Relaxed structures: Pca21 ZrO2(210) on P63mc ZnO(11-20)

1 cell of ZrO2(210) on 2 of ZnO(11-20), with [001] along [0001]; the film is strained by +2.3% and −1.9% in the plane and +0.3% along its normal. The learned potential PET-MAD placed the film on the substrate, for up to three pairs of terminations. DFT then relaxed up to 6 Å on each side of the interface, with the rest of the substrate held and the rest of the film rigid, and the same atoms of each slab alone.

The strained slab of Pca21 ZrO2(210) alone (64 O and 32 Zr atoms), relaxed in r2SCAN+rVV10:
96
Lattice="5.2019 0 0 0 11.1961 0 0 0 32" pbc="T T F"
O 2.945 0.838 6.911
O 2.664 6.544 6.856
Zr 3.751 5.057 7.531
O 2.511 3.48 7.68
Zr 1.766 10.69 7.712
O 5.044 3.34 7.842
O 2.972 9.11 7.855
O 0.402 9.023 7.957
O 0.312 5.798 8.27
Zr 1.617 7.428 8.329
Zr 3.769 1.865 8.423
O 0.287 0.569 8.615
Zr 1.183 3.982 9.255
O 2.897 5.399 9.335
O 2.855 0.017 9.422
Zr 4.153 9.394 9.531
O 2.752 7.842 10.017
O 2.53 2.525 10.106
O 0.12 7.72 10.223
O 5.121 2.442 10.301
O 0.621 10.139 10.629
Zr 1.233 0.862 10.662
O 0.499 5.06 10.923
Zr 3.967 6.261 10.958
Zr 1.395 8.501 11.72
O 3.253 9.612 11.66
Zr 3.895 2.701 11.986
O 3.14 4.561 11.983
O 2.605 1.027 12.281
O 0.015 0.92 12.477
O 2.614 6.95 12.491
O 0.008 6.859 12.657
O 0.575 3.316 12.944
Zr 1.314 5.201 12.967
O 0.59 9.521 13.271
Zr 3.907 10.631 13.255
O 3.189 2.753 14.038
Zr 1.307 1.647 14.054
Zr 3.915 7.076 14.343
O 3.18 8.962 14.366
O 2.61 5.414 14.655
O 2.614 0.158 14.836
O 0.015 5.325 14.823
O 0.008 0.068 15.003
O 0.575 7.721 15.289
Zr 1.314 9.605 15.313
O 0.59 2.73 15.617
Zr 3.907 3.839 15.601
Zr 1.307 6.051 16.4
O 3.189 7.158 16.384
Zr 3.915 0.285 16.689
O 3.18 2.17 16.711
O 2.61 9.819 17
O 2.614 4.563 17.182
O 0.015 9.73 17.169
O 0.008 4.473 17.348
O 0.575 0.929 17.635
Zr 1.314 2.814 17.659
Zr 3.907 8.244 17.947
O 0.59 7.135 17.963
O 3.189 0.367 18.73
Zr 1.307 10.456 18.746
Zr 3.915 4.689 19.035
O 3.18 6.575 19.057
O 2.61 3.028 19.346
O 0.015 2.938 19.514
O 2.614 8.968 19.528
O 0.008 8.877 19.694
O 0.542 5.33 20.014
Zr 1.294 7.195 20.006
O 0.649 0.287 20.344
Zr 3.994 1.391 20.276
Zr 1.366 3.629 21.037
O 3.101 4.831 21.079
Zr 3.836 9.033 21.331
O 3.216 10.949 21.367
O 2.525 7.454 21.693
O 2.722 2.171 21.78
O 5.141 7.373 21.884
O 0.153 2.057 21.992
Zr 1.55 0.503 22.464
O 0.263 9.875 22.573
O 0.298 4.499 22.654
Zr 3.788 5.912 22.738
O 2.899 9.315 23.384
Zr 1.174 8.025 23.569
Zr 4.214 2.455 23.676
O 2.926 4.095 23.735
O 0.37 0.783 24.147
O 3.006 0.863 24.051
O 2.45 6.552 24.152
O 5.124 6.421 24.312
Zr 4.374 10.389 24.281
Zr 1.155 4.834 24.451
O 0.362 9.064 25.097
O 0.077 3.353 25.15
